Relaxed structures from a DFT study of the fcc Cu(111) / W-terminated W5Si3-type W5Si3(110) junction

They can include metastable forms and reference structures, such as a clean host or a free molecule. Learned potentials proposed many of the starting structures, and made any amorphous part.

The stack (Cu56Si20W36), relaxed in r2SCAN under constraints:
112
Lattice="4.9986 0 0 0 13.3701 0 0 0 35" pbc="T T F"
Cu 0 1.656 6.5
Cu 2.499 1.656 6.5
Cu 1.25 3.884 6.5
Cu 3.749 3.884 6.5
Cu 0 6.113 6.5
Cu 2.499 6.113 6.5
Cu 1.25 8.341 6.5
Cu 3.749 8.341 6.5
Cu 0 10.569 6.5
Cu 2.499 10.569 6.5
Cu 1.25 12.798 6.5
Cu 3.749 12.798 6.5
Cu 1.25 0.879 8.56
Cu 3.749 0.879 8.56
Cu 0 3.107 8.56
Cu 2.499 3.107 8.56
Cu 1.25 5.336 8.56
Cu 3.749 5.336 8.56
Cu 0 7.564 8.56
Cu 2.499 7.564 8.56
Cu 1.25 9.792 8.56
Cu 3.749 9.792 8.56
Cu 0 12.021 8.56
Cu 2.499 12.021 8.56
Cu 2.493 0.128 10.627
Cu 4.95 0.07 10.551
Cu 3.767 2.327 10.606
Cu 1.283 2.351 10.645
Cu 2.579 4.545 10.608
Cu 0.079 4.559 10.648
Cu 1.255 6.815 10.624
Cu 3.796 6.755 10.553
Cu 2.462 9.035 10.64
Cu 4.979 9.012 10.607
Cu 1.173 11.23 10.604
Cu 3.672 11.247 10.65
Cu 0.035 1.437 12.54
Cu 2.541 6.075 12.538
Cu 3.698 8.134 12.539
Cu 1.192 12.748 12.536
Cu 4.04 3.651 12.721
Cu 1.537 3.88 12.744
Cu 4.72 10.349 12.714
Cu 2.221 10.548 12.732
Cu 2.583 1.613 12.803
Cu 0.089 5.937 12.791
Cu 1.15 8.294 12.816
Cu 3.64 12.619 12.815
Cu 0.642 2.588 14.483
Cu 3.187 4.949 14.48
Cu 3.146 9.294 14.487
Cu 0.6 11.616 14.487
Cu 1.876 0.373 14.74
Cu 1.915 7.071 14.745
Cu 4.4 7.165 14.746
Cu 4.389 0.462 14.754
W 3.133 2.776 15.773
W 0.656 4.763 15.777
W 0.658 9.454 15.784
W 3.128 11.456 15.786
Si 3.129 0.431 16.691
Si 0.655 7.108 16.69
W 0.638 1.741 16.875
W 3.154 5.796 16.874
W 3.144 8.427 16.877
W 0.64 12.481 16.878
Si 4.395 3.768 17.746
Si 4.392 10.453 17.748
Si 1.896 3.768 17.751
Si 1.892 10.453 17.757
W 3.143 1.774 18.824
W 0.648 5.762 18.824
W 0.645 8.458 18.825
W 3.141 12.449 18.824
Si 0.641 0.427 18.998
Si 3.144 7.111 18.997
W 0.644 2.794 19.802
W 3.145 4.743 19.801
W 3.145 9.479 19.803
W 0.643 11.429 19.804
W 1.897 0.427 21.235
W 4.389 0.426 21.237
Si 3.143 2.681 21.217
Si 0.645 4.857 21.217
W 1.891 7.111 21.236
W 4.398 7.111 21.236
Si 0.646 9.365 21.218
Si 3.144 11.542 21.218
W 0.645 2.779 22.599
W 3.144 4.759 22.599
W 3.144 9.464 22.599
W 0.645 11.444 22.599
Si 0.645 0.426 23.508
Si 3.144 7.111 23.508
W 3.144 1.774 23.608
W 0.645 5.764 23.608
W 0.645 8.459 23.608
W 3.144 12.449 23.608
Si 1.895 3.769 24.628
Si 4.394 3.769 24.628
Si 1.895 10.454 24.628
Si 4.394 10.454 24.628
W 0.645 1.774 25.649
W 3.144 5.764 25.649
W 3.144 8.459 25.649
W 0.645 12.449 25.649
Si 3.144 0.426 25.748
Si 0.645 7.111 25.748
W 3.144 2.779 26.657
W 0.645 4.759 26.657
W 0.645 9.464 26.657
W 3.144 11.444 26.657

The stack (Cu57Si20W36), relaxed in r2SCAN under constraints:
113
Lattice="4.9986 0 0 0 13.3701 0 0 0 35" pbc="T T F"
Cu 0 1.656 6.5
Cu 2.499 1.656 6.5
Cu 1.25 3.884 6.5
Cu 3.749 3.884 6.5
Cu 0 6.113 6.5
Cu 2.499 6.113 6.5
Cu 1.25 8.341 6.5
Cu 3.749 8.341 6.5
Cu 0 10.569 6.5
Cu 2.499 10.569 6.5
Cu 1.25 12.798 6.5
Cu 3.749 12.798 6.5
Cu 1.25 0.879 8.56
Cu 3.749 0.879 8.56
Cu 0 3.107 8.56
Cu 2.499 3.107 8.56
Cu 1.25 5.336 8.56
Cu 3.749 5.336 8.56
Cu 0 7.564 8.56
Cu 2.499 7.564 8.56
Cu 1.25 9.792 8.56
Cu 3.749 9.792 8.56
Cu 0 12.021 8.56
Cu 2.499 12.021 8.56
Cu 4.995 0.148 10.55
Cu 2.485 0.154 10.552
Cu 1.23 2.34 10.617
Cu 3.72 6.754 10.641
Cu 0.017 8.97 10.567
Cu 2.477 8.972 10.62
Cu 1.313 11.232 10.556
Cu 3.809 11.228 10.575
Cu 3.725 2.371 10.664
Cu 2.472 4.551 10.662
Cu 4.963 4.571 10.693
Cu 1.214 6.78 10.705
Cu 0.196 10.357 12.548
Cu 1.21 12.713 12.515
Cu 3.715 12.782 12.474
Cu 3.826 8.28 12.588
Cu 2.664 10.421 12.601
Cu 2.464 1.551 12.744
Cu 4.934 1.572 12.698
Cu 1.186 3.71 12.691
Cu 2.448 5.974 12.73
Cu 4.911 6.038 12.847
Cu 3.681 3.809 12.902
Cu 1.311 8.157 13.065
Cu 4.787 11.819 14.34
Cu 2.494 11.963 14.39
Cu 3.391 7.233 14.631
Cu 1.097 0.639 14.662
Cu 1.2 5.067 14.652
Cu 4.752 9.369 14.809
Cu 2.362 2.83 14.893
Cu 4.887 2.844 14.884
Cu 2.283 9.533 14.932
W 3.634 5.151 16.021
W 1.018 7.196 16.004
W 3.615 0.409 16.117
W 1.085 11.976 16.353
Si 3.616 2.803 16.868
Si 0.98 9.549 16.881
W 3.553 8.241 17.05
W 3.568 10.895 17.02
W 1.105 1.518 17.111
W 1.1 4.161 17.075
Si 2.327 6.207 17.953
Si 4.827 6.208 17.987
Si 2.374 12.933 18.166
Si 4.806 12.931 18.176
W 3.588 4.21 19.039
W 1.073 8.22 19.046
W 3.59 1.583 19.1
W 1.082 10.883 19.087
Si 1.089 2.877 19.236
Si 3.57 9.565 19.197
W 1.089 5.238 20.024
W 3.572 7.203 20.016
W 1.091 0.542 20.137
W 3.58 11.891 20.12
Si 3.586 0.635 21.487
W 2.339 2.9 21.499
W 4.831 2.899 21.497
Si 3.585 5.148 21.454
Si 1.08 7.291 21.456
W 2.328 9.539 21.485
W 4.831 9.54 21.481
Si 1.083 11.8 21.489
W 1.084 0.524 22.86
W 1.084 5.229 22.86
W 3.583 7.209 22.86
W 3.583 11.914 22.86
Si 1.084 2.877 23.769
Si 3.583 9.562 23.769
W 3.583 1.529 23.869
W 3.583 4.224 23.869
W 1.084 8.214 23.869
W 1.084 10.909 23.869
Si 2.333 6.219 24.889
Si 4.832 6.219 24.889
Si 2.333 12.904 24.889
Si 4.832 12.904 24.889
W 1.084 1.529 25.91
W 1.084 4.224 25.91
W 3.583 8.214 25.91
W 3.583 10.909 25.91
Si 3.583 2.877 26.01
Si 1.084 9.562 26.01
W 3.583 0.524 26.918
W 3.583 5.229 26.918
W 1.084 7.209 26.918
W 1.084 11.914 26.918

The stack (Cu55Si20W36), relaxed in r2SCAN under constraints:
111
Lattice="4.9986 0 0 0 13.3701 0 0 0 35" pbc="T T F"
Cu 0 1.656 6.5
Cu 2.499 1.656 6.5
Cu 1.25 3.884 6.5
Cu 3.749 3.884 6.5
Cu 0 6.113 6.5
Cu 2.499 6.113 6.5
Cu 1.25 8.341 6.5
Cu 3.749 8.341 6.5
Cu 0 10.569 6.5
Cu 2.499 10.569 6.5
Cu 1.25 12.798 6.5
Cu 3.749 12.798 6.5
Cu 1.25 0.879 8.56
Cu 3.749 0.879 8.56
Cu 0 3.107 8.56
Cu 2.499 3.107 8.56
Cu 1.25 5.336 8.56
Cu 3.749 5.336 8.56
Cu 0 7.564 8.56
Cu 2.499 7.564 8.56
Cu 1.25 9.792 8.56
Cu 3.749 9.792 8.56
Cu 0 12.021 8.56
Cu 2.499 12.021 8.56
Cu 1.283 2.265 10.549
Cu 0.07 0.043 10.63
Cu 3.741 2.353 10.605
Cu 2.455 4.551 10.587
Cu 4.942 4.592 10.625
Cu 1.163 6.801 10.633
Cu 3.651 6.791 10.596
Cu 0.02 9.048 10.583
Cu 2.467 9.04 10.6
Cu 1.335 11.247 10.617
Cu 2.594 0.086 10.67
Cu 3.83 11.262 10.677
Cu 4.98 1.548 12.495
Cu 1.148 3.634 12.504
Cu 3.762 8.37 12.495
Cu 3.615 3.842 12.739
Cu 2.203 5.872 12.679
Cu 4.692 6.135 12.71
Cu 0.26 10.498 12.727
Cu 2.743 10.526 12.736
Cu 1.504 12.591 12.721
Cu 2.586 1.437 12.811
Cu 1.214 8.166 12.769
Cu 3.999 12.659 13.144
Cu 0.747 0.593 14.443
Cu 0.67 4.895 14.412
Cu 3.058 7.242 14.394
Cu 4.45 2.694 14.649
Cu 4.313 9.434 14.635
Cu 1.929 2.794 14.685
Cu 1.846 9.473 14.689
W 3.179 0.322 15.606
W 0.599 11.765 15.63
W 3.166 5.057 15.679
W 0.597 7.073 15.676
Si 3.188 2.688 16.589
Si 0.57 9.423 16.584
W 3.124 10.781 16.676
W 0.648 1.423 16.796
W 0.64 4.051 16.787
W 3.12 8.118 16.753
Si 1.883 6.088 17.629
Si 4.378 6.088 17.65
Si 1.891 12.77 17.611
Si 4.385 12.77 17.632
W 3.139 1.382 18.726
W 3.135 4.091 18.703
W 0.628 8.083 18.71
W 0.633 10.789 18.698
Si 3.124 9.452 18.843
Si 0.642 2.738 18.899
W 0.638 0.367 19.692
W 0.637 5.111 19.687
W 3.128 7.075 19.683
W 3.131 11.798 19.675
Si 3.134 0.483 21.102
W 1.89 2.74 21.123
W 4.38 2.74 21.121
Si 3.134 4.998 21.093
Si 0.632 7.174 21.099
W 1.879 9.429 21.106
W 4.383 9.429 21.102
Si 0.633 11.678 21.097
W 0.633 0.388 22.478
W 0.633 5.093 22.478
W 3.133 7.073 22.478
W 3.133 11.778 22.478
Si 0.633 2.741 23.387
Si 3.133 9.426 23.387
W 3.133 1.394 23.487
W 3.133 4.088 23.487
W 0.633 8.079 23.487
W 0.633 10.773 23.487
Si 1.883 6.083 24.507
Si 4.382 6.083 24.507
Si 1.883 12.768 24.507
Si 4.382 12.768 24.507
W 0.633 1.394 25.528
W 0.633 4.088 25.528
W 3.133 8.079 25.528
W 3.133 10.773 25.528
Si 3.133 2.741 25.627
Si 0.633 9.426 25.627
W 3.133 0.388 26.536
W 3.133 5.093 26.536
W 0.633 7.073 26.536
W 0.633 11.778 26.536

The stack (Cu58Si20W36), relaxed in r2SCAN under constraints:
114
Lattice="4.9986 0 0 0 13.3701 0 0 0 35" pbc="T T F"
Cu 0 1.656 6.5
Cu 2.499 1.656 6.5
Cu 1.25 3.884 6.5
Cu 3.749 3.884 6.5
Cu 0 6.113 6.5
Cu 2.499 6.113 6.5
Cu 1.25 8.341 6.5
Cu 3.749 8.341 6.5
Cu 0 10.569 6.5
Cu 2.499 10.569 6.5
Cu 1.25 12.798 6.5
Cu 3.749 12.798 6.5
Cu 1.25 0.879 8.56
Cu 3.749 0.879 8.56
Cu 0 3.107 8.56
Cu 2.499 3.107 8.56
Cu 1.25 5.336 8.56
Cu 3.749 5.336 8.56
Cu 0 7.564 8.56
Cu 2.499 7.564 8.56
Cu 1.25 9.792 8.56
Cu 3.749 9.792 8.56
Cu 0 12.021 8.56
Cu 2.499 12.021 8.56
Cu 2.496 4.48 10.547
Cu 3.76 6.821 10.549
Cu 0.008 9.086 10.534
Cu 1.234 2.276 10.621
Cu 3.773 2.276 10.628
Cu 4.994 4.548 10.596
Cu 1.243 6.821 10.551
Cu 2.505 9.086 10.589
Cu 0.01 0.097 10.736
Cu 2.508 0.084 10.678
Cu 1.269 11.273 10.71
Cu 3.749 11.268 10.705
Cu 2.504 5.925 12.413
Cu 1.21 8.356 12.53
Cu 3.814 8.361 12.519
Cu 1.213 3.701 12.623
Cu 3.754 3.704 12.632
Cu 0.003 6.055 12.583
Cu 2.494 1.601 12.681
Cu 0.016 10.48 12.73
Cu 3.753 12.71 12.838
Cu 1.282 12.722 12.86
Cu 2.514 10.512 12.99
Cu 4.996 1.496 13.15
Cu 2.527 7.467 14.17
Cu 1.363 5.187 14.473
Cu 3.688 5.199 14.489
Cu 2.58 0.482 14.76
Cu 0.033 7.325 14.78
Cu 0.022 11.739 14.76
Cu 1.32 2.716 14.992
Cu 3.784 2.744 15.019
Cu 1.269 9.519 15.007
Cu 3.799 9.517 14.997
W 0.053 0.454 16.172
W 2.541 11.768 16.187
W 0.046 5.239 16.528
W 2.54 6.962 16.458
Si 0.063 2.804 17.035
Si 2.544 9.406 17.031
W 2.55 1.483 17.208
W 2.545 4.13 17.196
W 0.038 10.762 17.211
W 0.043 8.116 17.332
Si 1.295 12.812 18.136
Si 3.797 12.813 18.133
Si 1.303 6.131 18.432
Si 3.787 6.13 18.43
W 0.05 1.448 19.216
W 2.544 10.807 19.208
W 0.049 4.086 19.29
W 2.544 8.184 19.301
Si 2.553 2.788 19.379
Si 0.047 9.489 19.416
W 2.549 0.43 20.188
W 0.045 11.84 20.192
W 2.548 5.099 20.344
W 0.046 7.159 20.354
Si 0.051 0.513 21.639
Si 2.548 11.754 21.636
W 1.299 2.756 21.675
W 3.802 2.758 21.676
Si 0.052 5.022 21.687
Si 2.547 7.239 21.687
W 1.301 9.509 21.688
W 3.794 9.508 21.688
W 2.551 0.439 23.055
W 2.551 5.144 23.055
W 0.051 7.124 23.055
W 0.051 11.829 23.055
Si 2.551 2.791 23.963
Si 0.051 9.476 23.963
W 0.051 1.444 24.063
W 0.051 4.139 24.063
W 2.551 8.129 24.063
W 2.551 10.824 24.063
Si 1.301 6.134 25.084
Si 3.8 6.134 25.084
Si 1.301 12.819 25.084
Si 3.8 12.819 25.084
W 2.551 1.444 26.104
W 2.551 4.139 26.104
W 0.051 8.129 26.104
W 0.051 10.824 26.104
Si 0.051 2.791 26.204
Si 2.551 9.476 26.204
W 0.051 0.439 27.113
W 0.051 5.144 27.113
W 2.551 7.124 27.113
W 2.551 11.829 27.113

The stack (Cu60Si20W36), relaxed in r2SCAN under constraints:
116
Lattice="4.9986 0 0 0 13.3701 0 0 0 35" pbc="T T F"
Cu 0 1.656 6.5
Cu 2.499 1.656 6.5
Cu 1.25 3.884 6.5
Cu 3.749 3.884 6.5
Cu 0 6.113 6.5
Cu 2.499 6.113 6.5
Cu 1.25 8.341 6.5
Cu 3.749 8.341 6.5
Cu 0 10.569 6.5
Cu 2.499 10.569 6.5
Cu 1.25 12.798 6.5
Cu 3.749 12.798 6.5
Cu 1.25 0.879 8.56
Cu 3.749 0.879 8.56
Cu 0 3.107 8.56
Cu 2.499 3.107 8.56
Cu 1.25 5.336 8.56
Cu 3.749 5.336 8.56
Cu 0 7.564 8.56
Cu 2.499 7.564 8.56
Cu 1.25 9.792 8.56
Cu 3.749 9.792 8.56
Cu 0 12.021 8.56
Cu 2.499 12.021 8.56
Cu 2.485 0.068 10.625
Cu 1.221 2.325 10.59
Cu 3.742 2.335 10.585
Cu 2.501 4.544 10.583
Cu 4.993 4.595 10.602
Cu 1.256 6.758 10.617
Cu 2.514 9.02 10.598
Cu 4.996 9.033 10.59
Cu 1.235 11.239 10.609
Cu 3.742 11.272 10.623
Cu 4.975 0.095 10.669
Cu 3.768 6.786 10.668
Cu 1.247 8.226 12.549
Cu 2.473 1.546 12.558
Cu 1.203 3.82 12.601
Cu 3.798 3.83 12.623
Cu 2.505 10.512 12.646
Cu 4.924 1.599 12.684
Cu 2.519 5.905 12.654
Cu 3.8 8.286 12.681
Cu 4.935 10.524 12.673
Cu 1.2 12.628 12.708
Cu 0.029 6.018 12.942
Cu 3.689 12.708 12.893
Cu 2.494 3.106 14.42
Cu 2.462 7.4 14.435
Cu 1.259 0.802 14.498
Cu 1.227 9.693 14.473
Cu 3.631 0.882 14.912
Cu 0.077 3.054 14.937
Cu 3.621 9.709 14.881
Cu 0.064 7.534 14.992
Cu 2.133 11.934 15.233
Cu 1.46 5.266 15.3
Cu 3.976 5.281 15.279
Cu 4.614 11.97 15.26
W 0.492 1.069 16.774
W 3.016 2.86 16.754
W 3.01 7.763 16.752
W 0.484 9.553 16.773
Si 2.843 5.311 17.373
Si 0.712 11.994 17.365
W 0.43 3.966 17.599
W 0.421 6.644 17.603
W 3.091 10.654 17.586
W 3.09 13.33 17.577
Si 1.76 1.964 18.704
Si 4.255 1.968 18.729
Si 1.756 8.649 18.703
Si 4.252 8.646 18.729
W 2.984 4.004 19.634
W 2.984 6.612 19.635
W 0.53 10.687 19.632
W 0.532 13.299 19.634
Si 0.48 5.307 19.765
Si 3.039 11.994 19.754
W 3.017 0.949 20.675
W 0.502 2.98 20.677
W 0.5 7.635 20.678
W 3.016 9.668 20.675
Si 3.007 3.054 22.049
Si 3.007 7.564 22.05
Si 0.514 9.74 22.049
Si 0.514 0.878 22.05
W 1.755 5.309 22.07
W 4.249 5.308 22.064
W 1.767 11.993 22.064
W 4.27 11.994 22.062
W 3.012 0.976 23.441
W 0.513 2.956 23.441
W 0.513 7.661 23.441
W 3.012 9.641 23.441
Si 0.513 5.309 24.35
Si 3.012 11.994 24.35
W 3.012 3.961 24.45
W 3.012 6.656 24.45
W 0.513 10.646 24.45
W 0.513 13.341 24.45
Si 1.762 1.966 25.47
Si 4.262 1.966 25.47
Si 1.762 8.651 25.47
Si 4.262 8.651 25.47
W 0.513 3.961 26.491
W 0.513 6.656 26.491
W 3.012 10.646 26.491
W 3.012 13.341 26.491
Si 3.012 5.309 26.59
Si 0.513 11.994 26.59
W 0.513 0.976 27.499
W 3.012 2.956 27.499
W 3.012 7.661 27.499
W 0.513 9.641 27.499

One of the parted halves (Cu60), relaxed in r2SCAN with the first 24 atoms held:
60
Lattice="4.9986 0 0 0 13.3701 0 0 0 35" pbc="T T F"
Cu 0 1.656 6.5
Cu 2.499 1.656 6.5
Cu 1.25 3.884 6.5
Cu 3.749 3.884 6.5
Cu 0 6.113 6.5
Cu 2.499 6.113 6.5
Cu 1.25 8.341 6.5
Cu 3.749 8.341 6.5
Cu 0 10.569 6.5
Cu 2.499 10.569 6.5
Cu 1.25 12.798 6.5
Cu 3.749 12.798 6.5
Cu 1.25 0.879 8.56
Cu 3.749 0.879 8.56
Cu 0 3.107 8.56
Cu 2.499 3.107 8.56
Cu 1.25 5.336 8.56
Cu 3.749 5.336 8.56
Cu 0 7.564 8.56
Cu 2.499 7.564 8.56
Cu 1.25 9.792 8.56
Cu 3.749 9.792 8.56
Cu 0 12.021 8.56
Cu 2.499 12.021 8.56
Cu 2.497 0.105 10.611
Cu 4.996 0.106 10.611
Cu 1.248 2.333 10.611
Cu 3.747 2.333 10.611
Cu 2.497 4.562 10.611
Cu 4.997 4.562 10.611
Cu 1.247 6.79 10.612
Cu 3.747 6.789 10.612
Cu 2.497 9.018 10.612
Cu 4.997 9.018 10.612
Cu 1.247 11.246 10.611
Cu 3.746 11.247 10.611
Cu 2.496 1.56 12.665
Cu 4.995 1.56 12.665
Cu 1.245 3.789 12.665
Cu 3.745 3.789 12.665
Cu 2.494 6.017 12.665
Cu 4.993 6.017 12.665
Cu 1.245 8.246 12.665
Cu 3.744 8.245 12.664
Cu 2.495 10.473 12.664
Cu 4.995 10.473 12.665
Cu 1.246 12.702 12.664
Cu 3.745 12.703 12.664
Cu 1.245 0.776 14.699
Cu 3.744 0.776 14.699
Cu 2.493 3.005 14.699
Cu 4.992 3.005 14.698
Cu 1.244 5.233 14.698
Cu 3.743 5.233 14.699
Cu 2.495 7.462 14.698
Cu 4.995 7.462 14.698
Cu 1.246 9.69 14.699
Cu 3.746 9.69 14.698
Cu 2.496 11.919 14.698
Cu 4.995 11.918 14.698

One of the parted halves (Si20W36), relaxed in r2SCAN with the first 24 atoms held:
56
Lattice="4.9986 0 0 0 13.3701 0 0 0 35" pbc="T T F"
W 0.625 2.788 22.598
W 3.125 4.768 22.598
W 3.125 9.473 22.598
W 0.625 11.453 22.598
Si 0.625 0.435 23.507
Si 3.125 7.121 23.507
W 3.125 1.783 23.606
W 0.625 5.773 23.606
W 0.625 8.468 23.606
W 3.125 12.458 23.606
Si 1.875 3.778 24.627
Si 4.374 3.778 24.627
Si 1.875 10.463 24.627
Si 4.374 10.463 24.627
W 0.625 1.783 25.647
W 3.125 5.773 25.647
W 3.125 8.468 25.647
W 0.625 12.458 25.647
Si 3.125 0.435 25.747
Si 0.625 7.121 25.747
W 3.125 2.788 26.656
W 0.625 4.768 26.656
W 0.625 9.473 26.656
W 3.125 11.453 26.656
W 3.125 2.954 15.975
W 0.625 4.601 15.975
W 0.625 9.634 15.978
W 3.124 11.292 15.979
Si 3.126 0.437 16.314
Si 0.625 7.118 16.314
W 0.625 1.767 16.806
W 3.127 5.789 16.806
W 3.125 8.45 16.806
W 0.627 12.476 16.806
Si 1.875 3.779 17.891
Si 4.375 3.778 17.892
Si 1.875 10.463 17.892
Si 4.374 10.463 17.892
W 3.125 1.704 18.755
W 0.625 5.852 18.756
W 0.625 8.389 18.754
W 3.124 12.537 18.754
Si 0.625 0.436 18.944
Si 3.124 7.12 18.944
W 0.624 2.769 19.827
W 3.126 4.787 19.827
W 3.124 9.453 19.827
W 0.626 11.473 19.827
W 1.878 0.436 21.222
W 4.371 0.435 21.222
Si 3.125 2.685 21.196
Si 0.625 4.871 21.196
W 1.872 7.12 21.222
W 4.378 7.121 21.222
Si 0.626 9.37 21.196
Si 3.124 11.556 21.196
